Relaxed structures from a DFT study of interstitial H in amorphous In-Ga-Zn oxide (In:Ga:Zn = 5:1:6)

They can include metastable forms and reference structures, such as a clean host or a free molecule. Learned potentials proposed many of the starting structures, and made any amorphous part.

A periodic cell (Ga6HIn30O90Zn36, charge +1), relaxed in r2SCAN:
163
Lattice="12.7451 0 0 0 12.7451 0 0 0 12.7451" pbc="T T T"
O 6.811 4.524 0.17
Ga 2.971 5.134 0.171
O 8.994 12.512 0.179
O 10.57 6.279 0.269
O 1.173 11.524 0.257
O 3.776 3.49 0.51
O 4.8 11.024 0.476
O 4.15 6.475 0.554
O 9.372 8.913 0.636
O 1.276 1.745 0.807
Zn 8.648 3.984 0.822
Zn 11.354 9.257 0.771
O 1.39 5.688 0.997
Zn 2.999 11.678 1.047
Zn 12.496 2.898 1.107
Zn 12.436 12.533 1.097
Zn 8.962 10.874 1.298
O 10.997 11.098 1.321
In 5.799 3.063 1.401
O 2.631 9.471 1.519
In 9.259 7.041 1.67
In 9.398 1.25 1.83
O 7.13 6.778 1.806
Zn 3.304 7.607 1.827
H 7.185 5.825 1.996
In 5.591 9.682 1.964
O 11.506 1.258 2.053
O 7.73 2.562 2.131
In 2.659 2.309 2.181
O 9.119 4.987 2.379
O 12.212 8.768 2.516
O 7.628 10.013 2.502
O 12.27 3.892 2.83
O 2.988 12.711 2.757
O 4.641 2.198 2.906
O 2.859 4.287 2.973
O 4.809 8.079 3.133
In 1.321 9.479 3.143
O 0.425 11.465 3.132
In 1.101 5.408 3.189
O 9.085 12.305 3.164
O 2.032 7.347 3.344
O 5.979 4.642 3.382
In 11.059 11.405 3.434
Zn 10.661 4.888 3.58
O 9.679 7.522 3.634
O 5.277 11.032 3.604
In 4.836 0.342 3.745
Zn 6.021 6.644 3.78
O 1.334 1.809 3.933
O 9.698 2.356 3.942
In 7.916 3.643 3.929
Zn 7.314 11.462 3.866
Ga 1.538 12.686 3.909
Ga 11.418 8.094 4.005
In 11.847 2.116 4.061
O 12.015 6.241 4.101
Zn 8.457 9.048 4.054
Ga 4.262 4.313 4.164
O 6.816 0.507 4.542
O 10.384 9.808 4.584
O 11.226 0.168 4.905
Zn 9.203 0.726 4.855
O 7.282 7.534 4.948
In 3.445 7.832 4.877
O 2.447 9.776 4.91
O 9.256 4.846 5.144
O 4.354 5.945 5.213
Zn 4.326 10.566 5.291
O 1.561 4.945 5.412
Zn 8.954 6.696 5.44
O 7.659 10.249 5.503
O 3.867 3.173 5.592
O 12.427 8.401 5.62
O 1.416 12.361 5.694
O 4.324 12.526 5.811
In 1.745 2.865 5.859
O 7.116 3.047 5.91
O 12.435 2.595 6.057
In 0.151 6.362 6.063
O 4.688 8.946 6.307
Zn 6.623 8.653 6.354
Zn 12.344 12.472 6.385
In 6.316 0.71 6.518
O 2.009 7.419 6.552
In 10.796 9.435 6.632
O 8.661 0.306 6.694
Zn 5.497 3.556 6.728
Zn 8.577 4.019 6.768
O 9.87 7.601 6.874
In 1.368 9.461 6.864
Ga 8.194 11.217 6.945
Ga 2.799 12.482 6.901
In 3.083 5.641 7.022
O 12.396 10.629 7.243
O 11.869 5.396 7.525
O 2.264 1.409 7.561
Zn 11.683 3.471 7.583
O 2.78 10.833 7.72
O 6.602 11.692 7.726
O 5.272 1.807 7.881
O 9.741 2.987 7.907
O 9.556 10.559 7.923
O 4.621 4.607 8.041
O 11.872 0.346 8.16
O 1.937 4.217 8.205
In 9.916 0.947 8.274
O 8.291 5.481 8.253
O 6.575 8.523 8.338
Zn 4.526 8.755 8.304
In 10.356 6.333 8.506
In 3.44 2.778 8.712
O 3.566 7.104 8.833
Zn 0.733 1.271 8.94
O 0.918 9.029 9.125
Zn 12.365 11.356 9.12
O 12.236 2.831 9.396
In 7.157 6.854 9.366
Zn 8.825 3.898 9.488
Zn 6.005 1.56 9.618
In 6.435 10.862 9.602
Zn 9.601 9.753 9.714
Zn 2.462 10.546 9.695
Zn 4.18 5.442 9.784
O 1.286 12.159 9.837
O 10.413 7.935 9.89
O 4.563 10.063 9.851
In 1.977 7.461 10.136
O 7.527 2.74 10.204
In 0.92 4.221 10.17
O 10.197 4.97 10.235
O 9.714 0.885 10.32
O 2 2.268 10.386
O 4.733 2.908 10.386
O 0.276 6.272 10.426
Zn 12.124 8.806 10.419
O 11.193 10.657 10.508
O 5.849 5.771 10.595
O 6.415 12.716 10.606
O 8.036 10.212 10.669
Zn 6.268 3.884 11.146
O 2.694 5.275 11.05
In 11.073 2.556 11.183
Zn 9.767 6.551 11.307
O 7.928 7.157 11.334
O 2.639 9.108 11.296
Zn 10.555 12.168 11.587
In 1.364 0.483 11.689
In 8.015 1.169 11.658
Zn 3.554 2.273 11.769
Zn 4.467 9.575 11.809
O 11.994 0.735 11.918
O 12.434 3.915 12.125
Zn 7.883 8.997 12.109
O 3.412 0.409 12.246
O 12.615 8.409 12.3
Zn 5.293 12.679 12.29
In 12.538 6.115 12.487
O 9.499 2.552 12.643
In 6.126 6.576 12.6
O 6.218 1.578 12.724
O 5.988 8.704 12.738
Zn 1.385 9.598 12.704

A periodic cell (Ga6HIn30O90Zn36, charge +1), relaxed in HSE06:
163
Lattice="12.7451 0 0 0 12.7451 0 0 0 12.7451" pbc="T T T"
O 5.979 8.69 0.001
O 6.792 4.519 0.182
Ga 2.973 5.13 0.181
O 9.004 12.529 0.177
O 10.595 6.331 0.262
O 1.178 11.536 0.264
O 3.785 3.492 0.525
O 4.805 11.021 0.477
O 4.146 6.471 0.56
O 9.357 8.915 0.634
O 1.3 1.767 0.805
Zn 8.63 3.974 0.821
Zn 11.345 9.243 0.79
O 1.386 5.677 1.005
Zn 12.512 2.901 1.118
Zn 3.004 11.688 1.054
Zn 12.415 12.523 1.09
Zn 8.968 10.882 1.296
In 5.802 3.05 1.406
O 10.992 11.089 1.354
O 2.617 9.467 1.523
In 9.264 7.043 1.66
In 9.403 1.254 1.839
O 7.143 6.765 1.788
Zn 3.31 7.613 1.836
H 7.213 5.816 1.971
In 5.598 9.692 1.962
O 11.504 1.26 2.058
O 7.736 2.569 2.143
In 2.667 2.309 2.191
O 9.127 4.999 2.356
O 12.235 8.751 2.517
O 7.623 10.032 2.5
O 12.278 3.889 2.845
O 2.984 12.701 2.777
O 4.645 2.158 2.874
O 2.848 4.274 2.992
O 4.811 8.094 3.132
In 1.324 9.474 3.144
In 1.103 5.407 3.193
O 0.416 11.451 3.154
O 9.082 12.324 3.175
O 5.965 4.647 3.392
O 2.041 7.336 3.354
In 11.053 11.417 3.448
Zn 10.662 4.886 3.57
O 9.694 7.535 3.611
O 5.274 11.04 3.595
Zn 6.035 6.656 3.746
In 4.826 0.336 3.759
O 1.328 1.804 3.925
O 9.703 2.365 3.943
In 7.913 3.653 3.931
Zn 7.31 11.469 3.874
Ga 1.525 12.683 3.904
Ga 11.43 8.088 3.997
Zn 8.462 9.057 4.046
In 11.845 2.118 4.064
O 12.027 6.237 4.1
Ga 4.251 4.343 4.178
O 6.79 0.5 4.578
O 10.396 9.811 4.578
O 11.228 0.177 4.903
Zn 9.205 0.742 4.868
O 7.293 7.54 4.923
In 3.438 7.823 4.886
O 2.433 9.757 4.911
O 9.255 4.854 5.122
O 4.331 5.949 5.235
Zn 4.312 10.552 5.273
O 1.561 4.941 5.434
Zn 8.964 6.704 5.42
O 7.663 10.255 5.504
O 3.858 3.163 5.57
O 12.427 8.389 5.615
O 1.415 12.379 5.689
In 1.748 2.857 5.832
O 4.313 12.509 5.818
O 7.118 3.091 5.89
O 12.448 2.611 6.047
In 0.15 6.361 6.058
Zn 6.618 8.637 6.339
O 4.683 8.94 6.298
Zn 12.344 12.463 6.382
In 6.283 0.656 6.539
O 2 7.415 6.56
In 10.804 9.421 6.614
O 8.676 0.301 6.715
Zn 5.482 3.535 6.715
Zn 8.581 4.031 6.754
O 9.89 7.591 6.859
In 1.365 9.452 6.864
Ga 8.211 11.215 6.941
Ga 2.785 12.483 6.9
In 3.061 5.634 7.036
O 12.396 10.616 7.226
O 11.868 5.418 7.52
O 2.273 1.417 7.559
Zn 11.705 3.491 7.588
O 2.753 10.838 7.717
O 6.625 11.675 7.739
O 5.284 1.797 7.878
O 9.751 2.995 7.893
O 9.561 10.522 7.895
O 4.596 4.589 8.034
O 11.87 0.349 8.153
O 1.939 4.228 8.246
O 8.293 5.482 8.249
In 9.932 0.974 8.27
O 6.567 8.441 8.312
Zn 4.553 8.723 8.308
In 10.349 6.337 8.496
In 3.431 2.78 8.715
O 3.543 7.097 8.842
Zn 0.734 1.275 8.948
O 0.906 9.033 9.125
Zn 12.369 11.355 9.105
O 12.236 2.839 9.414
In 7.151 6.819 9.374
Zn 8.837 3.899 9.474
Zn 6.017 1.585 9.624
In 6.429 10.897 9.622
Zn 9.592 9.75 9.695
Zn 2.456 10.548 9.688
Zn 4.162 5.438 9.785
O 4.586 10.058 9.845
O 10.413 7.934 9.873
O 1.279 12.165 9.851
In 1.963 7.48 10.124
O 7.533 2.757 10.222
In 0.927 4.217 10.194
O 10.192 4.993 10.218
O 9.717 0.917 10.31
O 1.992 2.259 10.392
O 4.719 2.897 10.381
Zn 12.107 8.819 10.429
O 0.308 6.271 10.456
O 11.176 10.669 10.485
O 5.832 5.768 10.601
O 8.013 10.18 10.644
O 6.428 12.735 10.613
O 2.697 5.238 11.071
In 11.092 2.547 11.201
Zn 6.25 3.881 11.155
Zn 9.776 6.562 11.298
O 7.917 7.13 11.33
O 2.64 9.115 11.279
Zn 10.55 12.187 11.558
In 1.372 0.479 11.7
In 8.028 1.189 11.665
Zn 3.534 2.289 11.776
Zn 4.469 9.574 11.805
O 12.003 0.733 11.922
O 12.426 3.919 12.13
Zn 7.87 8.972 12.094
O 3.415 0.415 12.248
O 12.616 8.428 12.3
Zn 5.295 12.695 12.297
In 12.551 6.122 12.495
O 9.511 2.553 12.647
In 6.113 6.568 12.602
O 6.242 1.581 12.732
Zn 1.393 9.606 12.698

A periodic cell (Ga6HIn30O90Zn36, charge -1), relaxed in r2SCAN:
163
Lattice="12.7451 0 0 0 12.7451 0 0 0 12.7451" pbc="T T T"
O 6.165 1.581 -0.001
Zn 1.387 9.532 0.046
O 6.792 4.521 0.139
Ga 2.944 5.175 0.23
O 1.141 11.497 0.195
O 8.963 12.551 0.162
O 10.514 6.26 0.276
O 3.725 3.502 0.518
O 9.351 8.948 0.543
O 4.754 11.005 0.494
O 4.173 6.407 0.738
Zn 11.294 9.254 0.714
O 1.242 1.743 0.819
Zn 8.593 4.028 0.84
O 1.331 5.693 1.019
Zn 12.475 2.913 1.122
Zn 2.941 11.579 1.115
Zn 12.417 12.515 1.098
Zn 8.955 10.88 1.23
O 10.969 11.112 1.312
In 5.77 3.126 1.409
In 9.111 7.026 1.609
O 7.085 7.084 1.726
O 2.522 9.566 1.683
In 9.37 1.283 1.831
Zn 3.257 7.72 1.786
In 5.67 9.625 1.914
O 11.479 1.282 2.035
O 7.694 2.57 2.135
In 2.645 2.317 2.175
O 12.191 8.687 2.347
O 9.095 4.984 2.4
O 7.658 10.069 2.475
O 2.961 12.719 2.745
O 4.625 2.169 2.86
O 12.239 3.925 2.851
O 2.797 4.272 3.033
O 4.806 8.099 3.11
O 0.362 11.476 3.107
In 1.064 5.444 3.248
O 9.063 12.349 3.157
O 2.042 7.334 3.342
In 1.187 9.419 3.309
O 5.905 4.631 3.351
Zn 6.184 6.648 3.399
In 11.001 11.413 3.44
O 9.631 7.544 3.541
Zn 10.628 4.933 3.59
O 5.299 11.041 3.55
In 4.844 0.336 3.702
Zn 7.31 11.481 3.847
O 1.29 1.823 3.887
In 7.875 3.691 3.915
Ga 11.36 8.122 3.853
Ga 1.494 12.694 3.858
In 11.806 2.125 4.05
O 9.666 2.384 3.957
Zn 8.419 9.057 4.035
Ga 4.226 4.381 4.2
O 11.954 6.294 4.154
O 6.824 0.521 4.548
O 10.316 9.806 4.574
In 3.497 7.832 4.841
O 11.18 0.181 4.89
Zn 9.152 0.753 4.859
O 7.225 7.511 4.866
O 2.525 9.821 4.9
O 9.195 4.9 5.122
O 12.653 8.704 5.134
Zn 4.354 10.574 5.241
O 4.262 5.928 5.301
Zn 8.934 6.747 5.366
O 1.441 4.987 5.48
O 7.57 10.236 5.474
O 3.835 3.169 5.585
O 1.397 12.415 5.646
In 1.717 2.893 5.801
O 4.346 12.554 5.774
O 7.096 3.076 5.899
O 12.444 2.461 6.066
In 0.063 6.531 6.117
Zn 6.572 8.585 6.305
O 4.675 8.962 6.309
H 9.687 7.74 6.408
Zn 12.33 12.56 6.367
In 6.32 0.693 6.524
O 2.014 7.488 6.505
In 10.965 9.319 6.593
O 8.66 0.223 6.697
Zn 5.487 3.593 6.728
Zn 8.54 4.137 6.775
In 1.374 9.495 6.788
Ga 2.798 12.545 6.817
Ga 8.195 11.123 6.932
In 2.989 5.67 7.043
O 12.45 10.7 7.208
O 11.599 5.251 7.276
O 2.249 1.446 7.537
Zn 11.618 3.388 7.533
O 12.094 7.88 7.637
O 2.787 10.903 7.632
O 6.62 11.665 7.74
O 9.543 10.314 7.814
O 5.276 1.805 7.881
O 9.668 2.968 7.873
O 4.56 4.607 8.043
O 11.801 0.383 8.149
O 8.05 5.394 8.247
In 9.837 0.962 8.285
O 1.904 4.26 8.285
O 6.496 8.508 8.327
Zn 4.464 8.719 8.281
In 3.431 2.795 8.692
O 3.477 7.106 8.836
Zn 0.697 1.311 8.913
In 11.277 6.385 8.927
Zn 12.345 11.405 9.07
O 12.224 2.858 9.396
Zn 8.83 4.002 9.416
In 7.114 6.831 9.354
O 1.113 9.281 9.473
Zn 6.013 1.603 9.626
Zn 2.479 10.761 9.567
In 6.32 10.857 9.607
Zn 9.578 9.72 9.675
Zn 4.123 5.457 9.79
O 1.242 12.274 9.802
O 4.387 10.082 9.871
O 10.454 7.969 10.057
O 7.537 2.793 10.206
In 1.983 7.501 10.25
O 9.662 0.926 10.328
In 0.966 4.159 10.256
O 10.26 4.944 10.276
O 0.22 6.239 10.341
O 2.022 2.27 10.4
O 4.727 2.948 10.375
O 11.124 10.755 10.449
Zn 12.144 9.018 10.47
O 5.754 5.841 10.643
O 7.977 10.19 10.573
O 6.352 12.723 10.606
Zn 6.269 3.971 11.088
O 2.639 5.327 11.108
In 11.021 2.634 11.171
Zn 9.698 6.537 11.312
O 7.894 7.136 11.3
Zn 10.525 12.247 11.571
In 1.345 0.512 11.706
In 7.966 1.228 11.674
Zn 3.607 2.265 11.778
O 2.766 8.574 11.811
Zn 4.399 9.55 11.826
O 11.969 0.797 11.907
Zn 7.859 8.99 12.043
O 12.437 3.944 12.136
O 3.388 0.411 12.231
O 12.601 8.388 12.276
Zn 5.258 12.663 12.33
In 12.488 6.149 12.511
O 5.976 8.751 12.63
O 9.471 2.595 12.654
In 6.114 6.592 12.686

A periodic cell (Ga6HIn30O90Zn36, charge -1), relaxed in HSE06:
163
Lattice="12.7451 0 0 0 12.7451 0 0 0 12.7451" pbc="T T T"
O 6.189 1.585 0.007
Zn 1.391 9.532 0.043
O 6.776 4.513 0.148
Ga 2.938 5.176 0.233
O 1.148 11.507 0.205
O 8.969 12.565 0.165
O 10.524 6.298 0.265
O 3.73 3.51 0.528
O 9.334 8.952 0.54
O 4.756 11.009 0.491
O 4.165 6.41 0.729
Zn 11.277 9.239 0.74
O 1.261 1.766 0.816
Zn 8.581 4.02 0.842
O 1.32 5.683 1.022
Zn 12.489 2.92 1.135
Zn 2.946 11.58 1.129
Zn 12.4 12.505 1.097
Zn 8.955 10.883 1.231
O 10.961 11.106 1.345
In 5.776 3.116 1.413
In 9.117 7.022 1.603
O 7.102 7.051 1.703
O 2.517 9.562 1.683
In 9.373 1.284 1.843
Zn 3.265 7.719 1.795
In 5.667 9.645 1.914
O 11.476 1.286 2.041
O 7.702 2.576 2.144
In 2.65 2.319 2.179
O 9.113 4.985 2.388
O 12.204 8.681 2.356
O 7.647 10.08 2.474
O 4.626 2.14 2.832
O 2.96 12.714 2.765
O 12.251 3.924 2.87
O 2.787 4.262 3.045
O 4.811 8.115 3.103
O 0.354 11.469 3.126
O 9.059 12.361 3.172
O 5.895 4.631 3.349
In 1.068 5.446 3.255
O 2.05 7.327 3.346
In 1.189 9.416 3.298
Zn 6.192 6.655 3.377
O 9.648 7.557 3.518
O 5.297 11.06 3.542
In 10.995 11.42 3.456
Zn 10.64 4.931 3.59
In 4.834 0.341 3.721
O 1.286 1.819 3.88
In 7.885 3.705 3.912
Ga 11.371 8.124 3.857
Zn 7.305 11.486 3.855
Ga 1.484 12.693 3.856
O 9.672 2.383 3.957
Zn 8.426 9.065 4.029
In 11.803 2.122 4.052
Ga 4.221 4.396 4.2
O 11.969 6.3 4.163
O 6.798 0.514 4.587
O 10.33 9.806 4.576
O 7.24 7.514 4.843
In 3.494 7.825 4.84
O 11.181 0.186 4.892
Zn 9.149 0.763 4.876
O 2.523 9.81 4.881
O 9.212 4.898 5.11
O 12.661 8.709 5.13
Zn 4.349 10.564 5.224
O 4.243 5.929 5.306
Zn 8.947 6.745 5.33
O 1.447 4.987 5.495
O 7.577 10.241 5.475
O 3.826 3.162 5.562
O 1.396 12.427 5.643
In 1.719 2.893 5.772
O 4.331 12.539 5.783
O 7.097 3.125 5.865
O 12.456 2.483 6.051
In 0.068 6.531 6.12
Zn 6.571 8.565 6.292
O 4.673 8.956 6.292
H 9.719 7.737 6.384
Zn 12.328 12.545 6.366
In 6.286 0.63 6.548
O 2.014 7.491 6.503
In 10.974 9.309 6.591
O 8.669 0.216 6.723
Zn 5.476 3.574 6.71
In 1.373 9.5 6.742
Zn 8.536 4.139 6.766
Ga 2.782 12.545 6.82
Ga 8.209 11.116 6.93
In 2.976 5.669 7.047
O 12.457 10.687 7.199
O 11.636 5.261 7.299
O 2.259 1.454 7.535
Zn 11.629 3.397 7.535
O 12.096 7.876 7.624
O 2.758 10.9 7.622
O 6.632 11.636 7.749
O 9.546 10.287 7.796
O 5.293 1.799 7.874
O 9.678 2.966 7.863
O 4.539 4.593 8.029
O 11.805 0.383 8.145
O 8.022 5.368 8.247
In 9.855 0.976 8.286
O 1.912 4.277 8.32
O 6.489 8.427 8.297
Zn 4.487 8.694 8.278
In 3.422 2.801 8.69
O 3.454 7.105 8.84
Zn 0.701 1.314 8.926
In 11.301 6.399 8.934
Zn 12.36 11.401 9.065
O 12.219 2.859 9.415
Zn 8.848 4.004 9.407
In 7.101 6.793 9.354
O 1.093 9.285 9.512
Zn 6.025 1.631 9.629
Zn 2.469 10.745 9.555
In 6.314 10.895 9.629
Zn 9.57 9.725 9.663
Zn 4.103 5.457 9.785
O 1.247 12.279 9.814
O 4.408 10.086 9.862
O 10.457 7.977 10.044
O 7.544 2.806 10.226
In 1.974 7.512 10.249
O 9.666 0.948 10.323
In 0.96 4.161 10.266
O 10.262 4.981 10.253
O 2.01 2.273 10.401
O 4.712 2.942 10.365
O 0.228 6.248 10.36
O 11.111 10.767 10.433
Zn 12.124 9.028 10.502
O 5.735 5.834 10.647
O 7.95 10.161 10.551
O 6.364 12.743 10.609
Zn 6.253 3.967 11.096
O 2.628 5.315 11.119
In 11.042 2.611 11.192
Zn 9.699 6.556 11.298
O 7.878 7.116 11.287
Zn 10.519 12.259 11.552
In 1.354 0.505 11.717
In 7.979 1.247 11.684
Zn 3.578 2.288 11.778
O 2.765 8.581 11.795
Zn 4.404 9.543 11.823
O 11.98 0.786 11.915
Zn 7.842 8.966 12.031
O 12.426 3.947 12.136
O 3.389 0.427 12.228
O 12.596 8.394 12.296
Zn 5.255 12.684 12.333
In 12.49 6.152 12.514
O 9.484 2.595 12.658
In 6.104 6.583 12.686
O 5.967 8.74 12.652

A periodic cell (Ga6HIn30O90Zn36, charge +1), relaxed in r2SCAN:
163
Lattice="12.7451 0 0 0 12.7451 0 0 0 12.7451" pbc="T T T"
O 6.246 1.56 0.049
O 6.78 4.49 0.152
Ga 2.972 5.145 0.198
O 10.58 6.372 0.245
O 9.01 12.55 0.176
O 1.175 11.534 0.272
O 3.759 3.496 0.542
O 9.413 9.063 0.488
O 4.8 11.015 0.506
O 4.164 6.466 0.587
Zn 11.402 9.326 0.727
O 1.267 1.744 0.838
Zn 8.568 3.988 0.755
O 1.381 5.678 1.027
Zn 12.498 2.919 1.119
Zn 2.998 11.651 1.075
Zn 12.452 12.574 1.104
Zn 8.973 10.908 1.254
O 11.023 11.144 1.315
In 5.782 3.088 1.425
In 9.226 7.243 1.539
O 2.609 9.459 1.541
In 9.406 1.262 1.836
O 7.222 6.893 1.771
Zn 3.308 7.613 1.839
In 5.648 9.649 1.955
O 11.503 1.284 2.063
O 7.757 2.618 2.149
In 2.659 2.303 2.212
O 9.247 5.053 2.241
O 12.199 8.76 2.488
O 7.669 10.05 2.479
H 8.424 5.292 2.696
O 2.98 12.68 2.778
O 4.646 2.143 2.877
O 12.236 3.888 2.859
O 2.857 4.278 3.017
O 4.841 8.043 3.119
In 1.088 5.393 3.221
In 1.311 9.434 3.18
O 0.436 11.426 3.16
O 9.104 12.323 3.183
O 2.042 7.324 3.371
In 11.075 11.364 3.42
O 5.972 4.561 3.458
Zn 6.232 6.621 3.454
O 9.657 7.5 3.558
O 5.329 11.024 3.608
In 4.828 0.314 3.744
Zn 10.629 4.822 3.683
Zn 7.338 11.51 3.858
Ga 1.539 12.656 3.931
O 1.335 1.785 3.955
O 9.69 2.328 4
Ga 11.388 8.064 3.961
Zn 8.438 9.049 4.034
In 11.869 2.094 4.069
In 7.706 3.256 4.122
O 11.971 6.217 4.123
Ga 4.239 4.366 4.236
O 6.813 0.617 4.525
O 10.352 9.784 4.557
O 11.284 0.127 4.893
Zn 9.318 0.651 4.9
O 7.264 7.54 4.877
In 3.507 7.797 4.878
O 2.488 9.752 4.908
O 9.054 4.796 5.02
O 4.291 5.91 5.34
Zn 4.351 10.553 5.285
O 1.515 4.933 5.428
Zn 8.913 6.679 5.372
O 12.453 8.431 5.537
O 7.633 10.268 5.481
O 3.859 3.131 5.596
O 1.44 12.334 5.716
O 4.347 12.513 5.816
In 1.738 2.863 5.883
O 12.426 2.563 6.073
O 7.076 2.956 6.116
In 0.142 6.397 6.062
Zn 6.614 8.606 6.317
O 4.693 8.941 6.316
Zn 12.37 12.455 6.405
In 6.316 0.716 6.537
O 1.989 7.431 6.569
In 10.814 9.403 6.591
O 8.689 0.276 6.702
Zn 5.402 3.516 6.805
Zn 8.566 4.083 6.777
O 9.93 7.529 6.77
In 1.399 9.477 6.845
Ga 8.194 11.189 6.942
Ga 2.827 12.493 6.917
In 3.037 5.657 7.094
O 12.4 10.603 7.237
O 11.868 5.394 7.511
O 2.244 1.404 7.581
Zn 11.701 3.475 7.592
O 2.795 10.842 7.732
O 6.619 11.709 7.729
O 5.189 1.742 7.919
O 9.74 3.013 7.882
O 9.554 10.482 7.881
O 4.571 4.588 8.118
O 11.859 0.327 8.166
O 1.893 4.204 8.225
In 9.919 0.978 8.275
O 8.28 5.492 8.252
O 6.578 8.488 8.303
Zn 4.54 8.748 8.307
In 10.345 6.328 8.475
In 3.396 2.77 8.77
O 3.553 7.111 8.855
Zn 0.711 1.259 8.954
O 0.921 9.048 9.133
Zn 12.372 11.331 9.115
O 12.227 2.825 9.407
In 7.143 6.861 9.396
Zn 8.819 3.894 9.485
Zn 5.974 1.561 9.637
In 6.409 10.906 9.607
Zn 9.602 9.754 9.696
Zn 2.461 10.548 9.697
Zn 4.176 5.472 9.842
O 10.424 7.939 9.836
O 4.564 10.062 9.845
O 1.279 12.162 9.844
O 7.507 2.751 10.199
In 0.899 4.229 10.197
O 10.198 4.963 10.217
In 1.963 7.481 10.154
O 9.708 0.915 10.32
O 1.979 2.273 10.425
O 4.715 2.898 10.427
O 0.267 6.282 10.44
Zn 12.119 8.81 10.406
O 11.183 10.664 10.503
O 5.843 5.81 10.649
O 8.033 10.246 10.618
O 6.399 12.734 10.641
Zn 6.242 3.913 11.118
O 2.676 5.283 11.081
In 11.069 2.566 11.196
Zn 9.796 6.559 11.268
O 7.962 7.166 11.332
O 2.642 9.127 11.3
Zn 10.562 12.185 11.574
In 1.37 0.477 11.699
In 8.003 1.186 11.66
Zn 3.542 2.273 11.813
Zn 4.466 9.58 11.808
O 11.997 0.748 11.922
Zn 7.844 9.025 12.045
O 12.416 3.935 12.143
O 3.414 0.406 12.267
O 12.639 8.428 12.279
Zn 5.297 12.685 12.351
In 12.547 6.146 12.51
O 9.5 2.569 12.658
In 6.185 6.573 12.714
O 5.984 8.721 12.696
Zn 1.4 9.61 12.717

A periodic cell (Ga6HIn30O90Zn36, charge +1), relaxed in HSE06:
163
Lattice="12.7451 0 0 0 12.7451 0 0 0 12.7451" pbc="T T T"
O 6.272 1.551 0.059
O 6.761 4.477 0.166
Ga 2.976 5.136 0.211
O 10.605 6.426 0.239
O 9.019 12.561 0.173
O 1.18 11.545 0.28
O 9.397 9.069 0.49
O 4.803 11.012 0.502
O 3.768 3.49 0.561
O 4.166 6.456 0.597
Zn 11.394 9.312 0.748
O 1.288 1.764 0.835
Zn 8.552 3.974 0.756
O 1.378 5.668 1.036
Zn 12.513 2.923 1.13
Zn 3.005 11.665 1.081
Zn 12.429 12.568 1.093
Zn 8.978 10.917 1.261
O 11.021 11.135 1.345
In 5.784 3.061 1.427
In 9.231 7.251 1.529
O 2.603 9.451 1.543
In 9.407 1.262 1.842
O 7.245 6.856 1.756
Zn 3.315 7.611 1.85
In 5.642 9.66 1.956
O 11.497 1.288 2.066
In 2.666 2.301 2.221
O 7.76 2.619 2.164
O 9.26 5.053 2.222
O 12.221 8.745 2.493
O 7.656 10.057 2.479
H 8.435 5.319 2.649
O 2.977 12.677 2.795
O 4.648 2.112 2.86
O 12.247 3.885 2.874
O 2.848 4.264 3.034
O 4.843 8.054 3.119
In 1.094 5.392 3.228
In 1.318 9.431 3.175
O 0.43 11.411 3.183
O 9.103 12.331 3.182
Zn 6.239 6.63 3.439
O 2.05 7.315 3.381
In 11.074 11.375 3.433
O 5.963 4.565 3.475
O 9.674 7.508 3.537
O 5.312 11.027 3.601
Zn 10.636 4.831 3.668
In 4.82 0.307 3.76
O 1.326 1.782 3.946
Zn 7.327 11.501 3.866
Ga 1.527 12.656 3.925
O 9.69 2.336 4
Ga 11.401 8.058 3.958
Zn 8.444 9.054 4.029
In 11.863 2.097 4.071
In 7.719 3.301 4.115
O 11.986 6.214 4.123
Ga 4.231 4.38 4.245
O 6.793 0.583 4.551
O 10.365 9.785 4.55
O 11.283 0.138 4.888
Zn 9.313 0.662 4.899
O 7.279 7.542 4.859
In 3.499 7.792 4.886
O 2.471 9.734 4.911
O 9.06 4.801 5.014
Zn 4.335 10.546 5.279
O 1.516 4.93 5.447
O 4.266 5.912 5.355
Zn 8.924 6.685 5.359
O 12.442 8.412 5.544
O 7.639 10.269 5.486
O 3.846 3.13 5.585
O 1.44 12.357 5.711
O 4.338 12.506 5.823
In 1.737 2.855 5.857
O 12.435 2.584 6.062
O 7.072 2.966 6.09
In 0.142 6.393 6.061
Zn 6.609 8.588 6.305
O 4.688 8.934 6.307
Zn 12.37 12.447 6.397
In 6.304 0.703 6.543
O 1.979 7.427 6.58
In 10.813 9.394 6.577
O 8.712 0.278 6.714
Zn 5.39 3.506 6.796
Zn 8.561 4.075 6.771
O 9.927 7.531 6.769
In 1.393 9.47 6.844
Ga 8.205 11.198 6.934
Ga 2.816 12.499 6.915
In 3.018 5.65 7.103
O 12.398 10.593 7.216
O 11.857 5.416 7.504
O 2.253 1.417 7.578
Zn 11.719 3.495 7.599
O 2.768 10.849 7.724
O 6.641 11.719 7.737
O 5.203 1.744 7.916
O 9.749 3.014 7.876
O 9.555 10.462 7.853
O 4.552 4.579 8.113
O 11.864 0.333 8.158
O 8.277 5.485 8.245
In 9.94 0.995 8.271
O 1.894 4.22 8.265
O 6.568 8.402 8.28
Zn 4.566 8.714 8.313
In 10.332 6.335 8.466
In 3.389 2.776 8.771
O 3.529 7.104 8.866
Zn 0.716 1.266 8.962
O 0.905 9.06 9.133
Zn 12.381 11.331 9.097
O 12.227 2.836 9.426
In 7.139 6.822 9.403
Zn 8.833 3.894 9.476
Zn 5.986 1.585 9.639
In 6.403 10.944 9.613
Zn 9.59 9.755 9.673
Zn 2.462 10.555 9.687
Zn 4.157 5.471 9.847
O 10.423 7.942 9.821
O 4.589 10.06 9.835
O 1.276 12.167 9.857
In 1.946 7.507 10.137
O 7.514 2.765 10.218
In 0.907 4.227 10.223
O 10.191 4.993 10.201
O 9.713 0.94 10.31
O 1.972 2.263 10.426
O 4.703 2.887 10.423
Zn 12.1 8.828 10.419
O 0.304 6.283 10.474
O 11.166 10.678 10.476
O 6.413 0.006 10.643
O 8.002 10.21 10.586
O 5.83 5.803 10.655
Zn 6.224 3.908 11.13
O 2.682 5.233 11.105
In 11.089 2.553 11.214
Zn 9.806 6.577 11.262
O 7.952 7.143 11.328
O 2.647 9.133 11.281
Zn 10.557 12.199 11.546
In 1.379 0.472 11.708
In 8.016 1.199 11.664
Zn 3.519 2.289 11.817
Zn 4.475 9.576 11.801
O 12.007 0.743 11.925
Zn 7.831 9.005 12.031
O 12.406 3.94 12.149
O 3.416 0.414 12.269
O 12.643 8.448 12.28
Zn 5.297 12.696 12.35
In 12.561 6.155 12.52
O 9.508 2.567 12.659
In 6.178 6.561 12.72
O 5.977 8.705 12.713
Zn 1.414 9.618 12.709
